Relaxed surfaces of SrCa3O4 (Pm-3m)

Miller indices refer to the conventional cell with roughly a = 4.9 Å. A slab's termination, or an adsorbate's site, needn't be the most stable one. Unless it was free, the lattice is the bulk crystal's, which may come from another functional.

A (100) slab (9 Ca, 12 O and 3 Sr atoms), relaxed in r2SCAN with the first 8 atoms held:
24
Lattice="4.901 0 0 0 4.901 0 0 0 27.6524" pbc="T T F"
Sr 0 0 12.601
O 2.45 0 12.601
O 0 2.45 12.601
Ca 2.45 2.45 12.601
O 0 0 15.051
Ca 2.45 0 15.051
Ca 0 2.45 15.051
O 2.45 2.45 15.051
Sr 0 0 7.595
O 2.45 0 7.823
O 0 2.45 7.823
Ca 2.45 2.45 7.88
O 0 0 10.092
Ca 2.45 0 10.158
Ca 0 2.45 10.158
O 2.45 2.45 10.182
Sr 0 0 17.516
O 2.45 0 17.507
O 0 2.45 17.507
Ca 2.45 2.45 17.489
O 2.45 2.45 19.81
Ca 2.45 0 19.901
Ca 0 2.45 19.901
O 0 0 19.998

A (110) slab (9 Ca, 12 O and 3 Sr atoms), relaxed in r2SCAN:
24
Lattice="4.901 0 0 0 6.931 0 0 0 25.7965" pbc="T T F"
O 0 1.533 7.888
Ca 2.45 1.567 7.953
Sr 0 3.495 9.291
O 2.45 3.293 9.454
Ca 0 0.144 9.608
O 2.45 0.095 9.613
O 0 5.212 11.092
Ca 2.45 5.206 11.091
O 0 1.839 11.185
Ca 2.45 1.801 11.234
Sr 0 0.009 12.898
O 2.45 0.004 12.898
Ca 0 3.527 12.898
O 2.45 3.539 12.898
O 0 1.839 14.612
Ca 2.45 1.801 14.563
O 0 5.212 14.705
Ca 2.45 5.206 14.706
Ca 0 0.144 16.188
O 2.45 0.095 16.183
O 2.45 3.293 16.343
Sr 0 3.495 16.505
Ca 2.45 1.567 17.844
O 0 1.533 17.908

A (310) slab (21 Ca, 28 O and 7 Sr atoms), relaxed in r2SCAN with the first 20 atoms held:
56
Lattice="4.901 0 0 0 15.4982 0 0 0 26.2488" pbc="T T F"
Ca 0 4.649 11.575
O 2.45 4.649 11.575
Sr 0 12.399 11.575
O 2.45 12.399 11.575
O 0 2.325 12.349
Ca 2.45 2.325 12.349
O 0 10.074 12.349
Ca 2.45 10.074 12.349
Ca 0 0 13.124
O 2.45 0 13.124
Sr 0 7.749 13.124
O 2.45 7.749 13.124
O 0 5.424 13.899
Ca 2.45 5.424 13.899
O 0 13.174 13.899
Ca 2.45 13.174 13.899
Sr 0 3.1 14.674
O 2.45 3.1 14.674
Ca 0 10.849 14.674
O 2.45 10.849 14.674
O 0 0.325 7.697
Ca 2.45 0.357 7.767
Sr 0 6.087 8.362
O 2.45 6.005 8.599
Ca 0 13.803 8.602
O 2.45 13.837 8.676
O 0 11.536 9.234
Ca 2.45 11.582 9.323
Ca 2.45 3.941 9.395
O 0 3.981 9.386
O 2.45 1.508 9.828
Sr 0 1.562 9.832
Ca 0 9.393 10.123
O 2.45 9.404 10.164
O 0 7.068 10.609
Ca 2.45 7.063 10.644
O 0 14.741 10.846
Ca 2.45 14.717 10.857
Ca 2.45 8.531 15.417
O 0 8.568 15.483
Ca 2.45 0.707 15.574
O 0 0.767 15.613
O 2.45 13.816 16.103
O 2.45 6.201 16.298
Sr 0 13.901 16.299
Ca 0 6.189 16.35
Ca 2.45 11.572 16.832
Ca 2.45 3.86 16.889
O 0 11.588 16.877
O 0 3.885 16.991
O 2.45 1.756 17.613
Ca 0 1.814 17.688
O 2.45 9.29 17.661
Sr 0 9.392 17.877
O 0 7.075 18.436
Ca 2.45 7.153 18.387

A (210) slab (15 Ca, 20 O and 5 Sr atoms), relaxed in r2SCAN with the first 16 atoms held:
40
Lattice="4.901 0 0 0 10.9589 0 0 0 25.263" pbc="T T F"
O 0 4.384 10.988
Ca 2.45 4.384 10.988
Ca 0 9.863 10.988
O 2.45 9.863 10.988
Sr 0 2.192 12.084
O 2.45 2.192 12.084
O 0 7.671 12.084
Ca 2.45 7.671 12.084
O 0 0 13.179
Ca 2.45 0 13.179
Ca 0 5.479 13.179
O 2.45 5.479 13.179
O 0 3.288 14.275
Ca 2.45 3.288 14.275
Sr 0 8.767 14.275
O 2.45 8.767 14.275
Sr 0 10.821 7.602
O 0 5.127 7.717
Ca 2.45 5.162 7.78
O 2.45 10.776 7.843
Ca 0 3.29 8.945
O 0 8.889 8.911
Ca 2.45 8.851 8.927
O 2.45 3.314 8.964
O 0 1.073 9.735
O 2.45 6.534 9.706
Sr 0 6.589 9.708
Ca 2.45 1.097 9.767
O 2.45 1.061 15.44
Ca 0 1.049 15.48
Ca 2.45 6.529 15.482
O 0 6.59 15.509
O 2.45 4.235 16.368
Ca 2.45 9.805 16.364
Sr 0 4.354 16.537
O 0 9.841 16.463
O 0 2.182 17.447
Ca 2.45 2.25 17.401
O 2.45 7.821 17.369
Ca 0 7.892 17.44
